Relaxed structures: amorphous Hf58Al29La13 oxide

A learned potential made each cell by melting and quenching, and DFT then relaxed it at 0 K.

A cell of the glass, with its volume free (Al11Hf21La5O66), relaxed in r2SCAN+rVV10:
103
Lattice="10.8636 0 0 0 10.8636 0 0 0 10.8636" pbc="T T T"
O 0.467 9.108 0.114
O 1.741 6.213 0.312
O 8.633 10.452 0.323
O 1.497 3.641 0.521
O 4.418 6.235 0.477
O 5.209 9.025 0.686
Hf 6.577 10.484 0.72
O 2.673 1.07 1
O 10.764 1.254 0.972
O 9.777 4.418 1.006
O 6.968 4.731 0.958
O 4.262 3.477 1.097
Al 8.248 3.556 1.069
Hf 2.834 4.984 1.465
Hf 1.042 10.53 1.531
O 5.71 1.158 1.726
O 8.685 8.116 1.808
Hf 3.88 1.918 2.459
La 4.227 7.943 2.46
O 2.445 9.376 2.474
O 8.308 2.657 2.559
La 0.168 3.139 2.591
O 7.243 10.275 2.632
La 7.651 6.211 2.855
O 10.491 9.781 2.94
O 1.336 5.452 2.953
O 2.62 3.35 3.125
O 3.919 5.718 3.069
Al 8.725 9.448 3.132
O 1.402 0.724 3.39
Hf 7.02 1.35 3.418
O 9.622 5.229 3.839
O 5.955 7.484 3.844
O 5.346 2.707 3.86
La 0.082 7.295 4.025
O 3.853 0.573 4.101
Al 2.659 10.122 4.088
O 8.832 0.386 4.241
Hf 2.656 4.983 4.466
O 8.699 8.319 4.558
Hf 10.841 0.303 4.745
O 7.193 4.975 4.729
O 10.555 2.541 4.776
O 3.695 8.689 4.808
O 1.309 9.465 5.061
O 6.304 0.325 5.171
O 7.559 2.476 5.155
Hf 8.958 4.005 5.3
O 1.984 6.677 5.355
Hf 5.883 3.669 5.537
Hf 5.057 7.285 5.623
Al 4.672 0.766 5.693
O 4.516 5.271 5.713
O 2.171 3.808 6.072
Hf 8.039 0.669 6.234
Al 2.325 8.339 6.172
O 10.479 7.391 6.376
O 9.743 10.248 6.375
O 10.437 4.731 6.517
O 0.856 0.927 6.572
Hf 8.718 8.326 6.64
O 4.935 2.259 6.736
O 6.729 7.273 6.664
O 3.712 10.618 6.715
O 9.332 2.412 6.9
Hf 0.548 2.882 6.851
O 3.664 7.479 7.138
O 7.375 4.339 7.182
O 7.413 9.823 7.229
Al 10.323 6.095 7.645
O 7.112 1.512 7.742
O 1.612 9.179 7.664
La 2.933 5.276 7.819
Al 7.121 5.978 7.836
O 8.694 6.701 8.021
Hf 0.08 10.51 8.102
Hf 3.204 10.159 8.535
Al 5.556 1.771 8.561
Hf 8.331 2.92 8.628
O 5.044 9.252 8.646
O 1.201 3.295 8.743
O 0.929 6.298 8.684
O 9.676 9.064 8.702
Al 6.693 9.808 8.775
O 9.78 1.109 8.996
O 9.598 4.46 8.999
O 3.969 1.229 9.132
O 5.801 6.044 9.061
O 1.599 0.429 9.332
O 6.279 3.209 9.346
O 3.638 3.962 9.547
O 6.326 0.381 9.736
O 2.943 8.287 9.854
Hf 4.922 7.759 9.98
O 7.173 8.562 9.978
Hf 2.45 2.232 10.067
Al 1.236 7.602 10.179
Hf 0.14 4.913 10.366
O 10.255 6.826 10.533
Hf 5.386 4.496 10.556
Hf 9.198 8.477 10.648
Al 9.465 1.041 10.712
O 8.357 2.39 10.659

A cell of the glass, with its volume free (Al10Hf21La4O63), relaxed in r2SCAN+rVV10:
98
Lattice="10.7186 0 0 0 10.7186 0 0 0 10.7186" pbc="T T T"
O 10.153 0.713 0.244
Hf 8.743 2.282 0.323
O 6.981 8.639 0.304
Al 9.444 6.678 0.437
Hf 1.471 8.619 0.435
O 6.744 2.75 0.499
O 10.634 5.419 0.65
O 10.128 8.364 0.592
O 3.894 8.718 0.672
O 0.814 2.817 0.87
Al 6.241 1.173 1.016
O 7.817 0.479 1.097
O 2.041 6.783 1.112
Hf 2.85 3.129 1.29
Hf 3.991 6.412 1.366
O 8.893 3.653 1.71
O 8.258 6.624 1.769
Al 6.964 8.147 2.026
O 4.284 4.484 2.073
La 6.748 4.597 2.164
O 1.874 9.545 2.2
O 2.851 1.369 2.301
Hf 3.829 10.287 2.277
O 5.779 6.824 2.367
O 5.355 1.236 2.476
Hf 10.669 4.343 2.452
O 5.684 9.282 2.681
O 8.401 8.897 2.81
O 1.843 3.881 2.913
O 10.707 6.163 3.32
O 3.42 7.111 3.317
Hf 8.971 7.009 3.734
Al 5.956 1.768 4.037
O 10.035 3.117 4.033
La 1.219 1.568 4.06
O 6.595 3.402 4.223
Hf 5.035 7.942 4.222
O 3.695 9.749 4.176
O 10.348 10.68 4.187
O 7.571 1.111 4.343
O 8.207 5.29 4.415
La 1.418 8.555 4.434
Hf 8.554 10.081 4.445
O 7.081 7.637 4.61
La 3.131 4.945 4.719
O 4.585 1.574 5.049
O 9.738 8.289 5.116
Hf 8.421 3.103 5.225
O 5.09 6.078 5.211
O 1.897 3.133 5.585
O 1.932 6.668 5.646
O 1.972 10.684 5.835
Hf 6.918 6.009 5.975
Hf 4.003 0.051 6.084
O 4.783 8.773 6.142
O 7.951 9.827 6.412
O 8.262 1.78 6.8
O 8.026 4.45 6.775
O 10.327 3.216 6.996
O 7.782 7.313 7.202
Hf 9.507 8.571 7.197
O 10.19 6.491 7.317
O 0.946 8.61 7.267
O 2.943 4.758 7.426
Al 7.359 0.408 7.469
O 5.615 0.616 7.524
Hf 1.63 3.2 7.503
O 10.156 10.635 7.527
O 2.943 1.56 7.577
Hf 1.527 6.606 7.611
Al 4.328 8.446 7.798
O 5.989 5.832 7.904
Hf 1.436 10.525 7.863
Al 9.614 1.694 8.031
O 3.443 9.927 8.074
Hf 9.47 4.786 8.165
O 3.475 7.045 8.285
O 0.665 1.701 8.732
O 0.81 4.811 8.789
Hf 4.377 5.171 8.892
O 5.665 8.679 8.882
Hf 4.371 1.419 8.984
O 4.916 3.252 8.981
O 8.169 0.556 9.103
Hf 7.043 7.158 9.089
O 8.688 8.585 9.076
O 9.131 3.047 9.271
O 1.176 7.255 9.577
O 8.569 5.951 9.757
O 1.509 10.27 9.972
O 2.863 1.854 10.362
Al 1.375 5.688 10.419
O 5.356 6.259 10.428
Al 1.073 1.335 10.467
O 2.965 4.837 10.534
Al 5.34 9.204 10.507
O 5.194 0.252 10.636
Hf 8.821 9.916 10.593

A cell of the glass, with its volume free (Al11Hf21La5O66), relaxed in r2SCAN+rVV10:
103
Lattice="10.8797 0 0 0 10.8797 0 0 0 10.8797" pbc="T T T"
O 3.715 5.782 0.046
Hf 8.168 10.203 0.04
O 6.112 10.705 0.031
O 9.887 8.871 0.134
O 3.61 9.907 0.381
Hf 4.045 3.458 0.539
O 8.139 1.271 0.594
La 8.289 6.501 0.735
Al 6.27 1.605 0.876
Al 0.572 3.929 1.055
Hf 2.106 6.671 1.051
O 4.306 1.576 1.236
O 6.098 7.085 1.211
O 1.405 8.582 1.334
Hf 8.875 2.947 1.401
O 2.251 3.342 1.396
O 6.807 3.213 1.599
O 9.783 4.843 1.678
Al 4.648 10.579 1.734
La 1.68 1.119 2.027
O 8.374 9.653 2.022
O 10.767 2.608 2.128
O 4.677 4.465 2.131
Hf 10.448 8.96 2.192
O 6.141 0.643 2.457
O 1.201 5.507 2.48
O 3.489 7.21 2.505
O 9.624 7.223 2.646
O 5.398 9.15 2.596
O 10.748 10.762 3.013
O 7.202 5.809 3.107
Al 10.456 5.755 3.09
Hf 5.607 7.157 3.164
O 3.372 10.578 3.18
O 8.29 2.894 3.437
Hf 6.364 3.977 3.45
Hf 7.011 10.084 3.498
La 2.953 4.349 3.775
O 0.837 8.483 3.849
Hf 2.745 8.572 3.852
O 4.908 2.704 4.233
O 7.092 8.212 4.284
O 2.153 1.897 4.375
O 4.902 5.527 4.467
O 8.465 0.264 4.637
Al 10.274 0.117 4.652
Hf 3.979 1.113 4.786
Al 8.719 2.103 4.89
O 10.423 5.724 4.851
O 2.517 6.688 5.002
O 4.557 8.019 5.002
O 10.458 1.836 5.151
O 5.644 10.7 5.213
O 7.268 4.335 5.303
La 8.157 6.49 5.406
O 3.006 9.868 5.762
O 1.688 4.169 5.856
Al 4.332 6.437 5.919
Al 4.745 9.414 6.02
O 10.644 10.094 6.034
Hf 1.052 6.085 6.202
Hf 1.225 2.305 6.289
O 7.993 2.084 6.481
O 3.474 1.931 6.61
O 5.959 6.519 6.745
Al 7.459 3.695 6.878
Hf 1.373 9.62 7.115
La 7.656 10.753 7.111
O 0.403 7.748 7.242
O 3.252 6.181 7.349
O 8.324 8.094 7.361
O 5.634 9.212 7.506
O 1.268 0.75 7.644
O 8.622 4.714 7.692
O 10.748 2.775 7.906
O 6.14 3.634 7.991
O 0.781 5.254 8.086
O 5.834 0.747 8.214
Hf 4.505 2.299 8.338
Hf 6.51 7.524 8.328
O 2.932 9.516 8.557
Hf 9.767 8.204 8.863
O 0.331 9.684 8.897
O 9.027 0.172 9.142
Hf 10.062 4.412 9.07
Hf 2.465 5.597 9.088
Hf 10.842 1.121 9.202
O 3.389 3.79 9.347
Hf 4.731 10.234 9.366
O 3.623 1.023 9.488
Al 6.756 4.106 9.596
O 9.679 6.422 9.604
O 5.028 8.091 9.647
O 6.331 5.847 9.72
O 7.751 8.56 9.735
O 1.978 7.426 9.998
O 5.73 2.802 10.299
Hf 1.873 9.46 10.321
O 8.319 4.122 10.414
O 10.57 2.902 10.487
Al 5.149 6.759 10.731
O 0.941 0.375 10.808
O 1.079 5.179 10.756

A cell of the glass, with its volume free (Al10Hf21La4O63), relaxed in r2SCAN+rVV10:
98
Lattice="10.6949 0 0 0 10.6949 0 0 0 10.6949" pbc="T T T"
Hf 1.718 5.493 0.246
O 3.021 7.116 0.417
Al 9.334 0.596 0.512
O 4.737 2.504 0.646
O 9.89 3.457 0.888
O 10.686 6.243 0.925
Al 4.56 0.79 1.035
O 6.138 5.352 1.068
O 1.498 1.678 1.188
O 5.557 8.036 1.316
O 10.511 10.227 1.252
O 6.01 10.516 1.3
La 8.488 5.479 1.651
Al 0.526 2.965 1.936
O 1.811 4.235 1.937
O 8.531 0.887 2.026
Hf 5.545 3.744 2.002
O 8.164 8.761 2.304
O 7.497 3.488 2.417
O 3.813 0.645 2.621
O 0.462 8.305 2.788
La 2.507 9.395 2.764
Hf 6.268 9.065 2.91
O 4.305 5.002 3.074
Hf 9.705 9.849 3.118
Al 2.65 4.41 3.5
O 6.851 6.493 3.511
Hf 7.574 1.792 3.597
O 5.574 2.525 3.594
O 10.545 2.856 3.569
O 4.456 8.04 3.673
Al 5.139 6.387 3.803
O 9.396 6.1 3.972
O 0.864 0.019 4.063
O 6.285 0.176 4.103
O 1.925 5.78 4.228
Hf 0.519 7.097 4.423
O 9.109 0.642 4.485
O 2.831 2.913 4.467
Hf 4.32 1.311 4.572
Al 10.677 1.479 4.608
Al 8.036 7.275 4.642
O 9.492 8.518 4.793
O 6.915 8.666 4.845
O 3.537 10.144 4.856
O 1.917 8.444 5.2
O 7.712 2.747 5.401
O 4.864 6.415 5.532
La 9.171 4.504 5.655
Hf 3.928 8.27 5.811
Al 6.627 10.09 5.887
Hf 1.705 10.414 6.106
O 0.801 1.577 6.156
O 4.606 3.549 6.328
O 0.719 4.114 6.301
O 5.795 0.997 6.378
O 0.131 6.847 6.435
O 8.115 6.821 6.395
O 3.288 1.188 6.499
Hf 2.407 3.019 6.557
O 5.251 9.372 6.818
Hf 9.468 8.486 6.888
Hf 6.478 2.797 7.097
O 8.044 10.058 7.065
O 6.828 4.732 7.186
Hf 4.628 5.406 7.214
O 0.255 9.701 7.242
O 3.386 7.176 7.475
O 2.763 4.699 7.676
O 2.884 9.766 7.739
Hf 0.835 5.514 7.786
O 9.526 4.846 7.96
Hf 4.497 0.345 8.065
O 8.072 2.125 8.375
Al 7.917 0.358 8.549
Hf 7.775 6.095 8.536
O 5.101 2.381 8.627
O 9.276 7.549 8.623
O 5.642 6.039 8.829
O 2.496 2.212 8.925
O 6.246 10.651 9.003
Hf 2.804 8.275 9.172
O 1.308 6.874 9.274
O 0.754 4.316 9.545
Hf 9.58 3.441 9.575
O 4.765 8.454 9.614
Al 3.916 3.034 9.766
O 10.25 1.428 9.886
O 8.138 4.747 10.022
O 1.469 9.518 10.065
O 8.432 10.217 10.078
Hf 1.568 0.858 10.15
O 7.314 7.4 10.193
O 3.692 0.309 10.259
O 3.681 4.711 10.337
Hf 6.469 9.198 10.46
La 10.234 8.245 10.632
Hf 4.996 6.535 10.68

A cell of the glass, with its volume free (Al11Hf21La5O66), relaxed in r2SCAN+rVV10:
103
Lattice="10.742 0 0 0 10.742 0 0 0 10.742" pbc="T T T"
Al 7.951 3.834 0.323
O 8.035 7.604 0.316
O 0.534 2.912 0.367
O 9.415 5.034 0.511
O 2.865 3.83 0.571
Hf 1.044 4.831 0.701
O 3.71 8.959 0.669
O 6.329 2.782 0.874
Hf 2.113 7.769 0.918
O 6.349 10.092 0.886
O 1.077 0.622 1.011
La 5.819 7.008 1.039
O 9.042 10.531 1.036
O 0.102 6.845 1.103
O 3.617 0.795 1.151
O 8.843 2.631 1.399
Hf 7.375 1.052 1.513
O 7.247 4.987 1.535
Hf 2.184 2.211 1.689
Al 8.779 5.786 2.014
Hf 4.681 10.066 2.149
Al 5.918 3.875 2.289
O 4.978 5.346 2.446
O 2.469 6.376 2.372
La 9.959 8.931 2.393
O 4.202 2.994 2.696
O 1.363 4.041 2.682
O 1.743 8.791 2.83
O 8.367 7.212 2.948
O 5.219 8.307 2.869
O 5.9 0.808 3.074
Al 8.785 3.024 3.216
O 8.365 1.173 3.368
Hf 3.278 4.783 3.364
O 9.266 4.856 3.486
O 2.304 1.528 3.623
O 7.014 3.343 3.651
O 10.658 10.598 3.74
Al 2.12 7.381 3.936
O 3.903 10.349 4.088
Hf 4.244 1.733 4.309
O 10.14 2.697 4.303
O 0.672 6.499 4.452
Hf 1.786 10.425 4.455
Al 7.177 0.641 4.559
O 3.556 6.482 4.692
Al 10.072 1.059 4.903
Hf 0.3 4.469 4.876
Hf 8.488 6.605 4.896
O 7.171 9.666 4.853
O 6.718 5.737 5.035
O 4.559 3.82 5.055
O 9.59 8.301 5.093
O 2.249 4.275 5.173
La 5.277 8.271 5.155
O 1.94 8.59 5.385
O 6.013 1.539 5.587
Hf 6.487 3.873 5.628
O 0.805 0.739 5.865
O 8.631 0.74 5.923
O 3.514 1.447 6.232
O 9.779 5.766 6.23
Hf 0.449 7.572 6.364
Hf 3.622 5.264 6.478
Hf 8.482 9.434 6.466
O 7.45 7.652 6.598
O 0.18 3.661 6.728
O 8.053 3.32 6.781
Al 4.979 0.87 7.008
O 1.954 6.339 6.974
O 5.032 9.878 7.007
O 10.44 9.302 7.2
O 5.567 4.753 7.296
O 4.604 7.148 7.345
La 1.563 2.018 7.637
Hf 9.469 4.256 7.999
O 7.682 10.328 8.117
Hf 7.849 1.686 8.2
O 5.825 1.8 8.224
O 2.885 4.425 8.212
Al 4.523 8.736 8.237
Hf 6.398 6.405 8.251
O 8.427 6.022 8.617
O 0.478 7.395 8.585
O 9.857 2.244 8.704
Al 1.704 5.87 8.673
O 3.007 9.295 8.828
Al 0.313 9.232 8.923
O 0.673 0.257 9.214
O 6.022 8.337 9.24
O 3.163 1.478 9.299
O 7.826 3.547 9.344
O 0.225 5.027 9.301
O 9.422 8.871 9.531
La 4.613 3.417 9.658
O 5.651 5.62 9.88
Hf 9.658 6.848 9.997
Hf 7.631 9.548 10.047
O 7.954 0.983 10.138
O 2.291 6.244 10.333
Hf 2.55 10.599 10.315
Hf 10.208 1.29 10.634
O 1.03 9.024 10.626

A cell of the glass, with its volume free (Al11Hf21La5O66), relaxed in r2SCAN+rVV10:
103
Lattice="10.7234 0 0 0 10.7234 0 0 0 10.7234" pbc="T T T"
O 9.654 3.277 0.131
O 4.808 0.369 0.366
Hf 3.076 1.633 0.357
Hf 9.395 7.011 0.436
O 6.732 4.315 0.504
La 5.682 6.593 0.541
O 3.598 8.578 0.803
La 1.989 6.057 1.087
O 9.21 8.842 1.195
O 6.44 8.905 1.216
O 6.998 1.626 1.275
Hf 0.358 9.796 1.26
O 1.654 3.516 1.365
O 9.842 0.913 1.497
Al 10.629 2.746 1.602
O 10.345 5.845 1.692
O 7.835 6.559 1.823
O 2.108 0.043 1.904
O 4.059 2.623 1.906
Hf 6.013 0.003 1.994
Hf 6.028 3.286 2.052
O 1.294 8.23 2.275
O 5.044 5.187 2.36
Al 7.732 8.339 2.477
Al 3.075 9.075 2.518
Al 9.118 0.348 3.036
O 9.853 3.637 3.045
O 7.709 10.097 2.994
O 0.801 2.005 3.101
O 4.435 10.228 3.113
Hf 2.511 3.374 3.184
Hf 8.99 5.465 3.235
O 1.969 5.328 3.286
O 3.712 7.568 3.281
O 10.589 10.118 3.399
O 7.257 3.972 3.506
O 9.126 7.732 3.585
O 5.939 1.698 3.696
Al 1.413 0.472 3.79
O 6.582 7.699 3.865
Hf 5.036 6.408 3.975
Hf 0.363 8.091 4.214
O 2.929 1.64 4.34
O 8.914 1.413 4.387
O 2.15 9.644 4.353
Al 10.421 2.62 4.541
O 3.796 4.5 4.661
O 10.62 5.993 4.667
Hf 4.57 0.578 4.818
Hf 7.303 2.663 5.031
O 1.334 3.471 5.142
O 8.094 5.788 5.09
Hf 1.871 5.449 5.337
O 0.636 1.128 5.445
Hf 8.009 7.841 5.473
O 9.193 3.365 5.743
O 1.886 7.468 5.706
O 9.955 8.636 5.74
O 4.727 9.493 5.749
O 7.579 9.796 5.829
O 5.13 6.155 5.997
Al 2.139 2.037 6.11
O 6.08 1.054 6.204
Al 4.62 4.418 6.232
Hf 2.746 9.295 6.334
O 6.183 3.56 6.431
Hf 9.458 5.266 6.522
O 3.132 0.559 6.552
La 9.515 10.699 6.562
Al 6.122 9.814 6.845
O 3.779 2.928 6.871
O 0.65 5.342 7.016
O 6.448 8.015 7.12
O 3.263 5.246 7.33
O 8.723 6.978 7.321
O 1.082 9.654 7.465
O 1.536 2.456 7.818
Hf 5.321 1.901 7.965
Hf 4.84 6.769 7.994
O 3.521 8.41 8.03
Al 2.81 3.731 8.38
O 9.214 4.352 8.363
La 1.519 6.964 8.437
O 5.496 10.626 8.373
O 9.957 1.423 8.496
Al 7.622 7.868 8.541
O 5.962 5.227 8.624
O 8.272 9.51 8.688
Hf 1.138 0.446 8.792
O 6.978 2.393 8.946
Hf 0.026 3.279 9.203
O 3.891 2.681 9.449
Hf 7.472 4.302 9.417
O 1.574 4.571 9.43
O 5.848 8.022 9.408
O 2.854 0.012 9.652
O 3.67 6.408 9.761
O 8.002 6.532 9.792
Hf 4.406 9.457 9.927
O 0.067 10.13 10.079
La 8.445 0.556 10.151
O 1.185 1.851 10.357
O 0.476 7.343 10.382
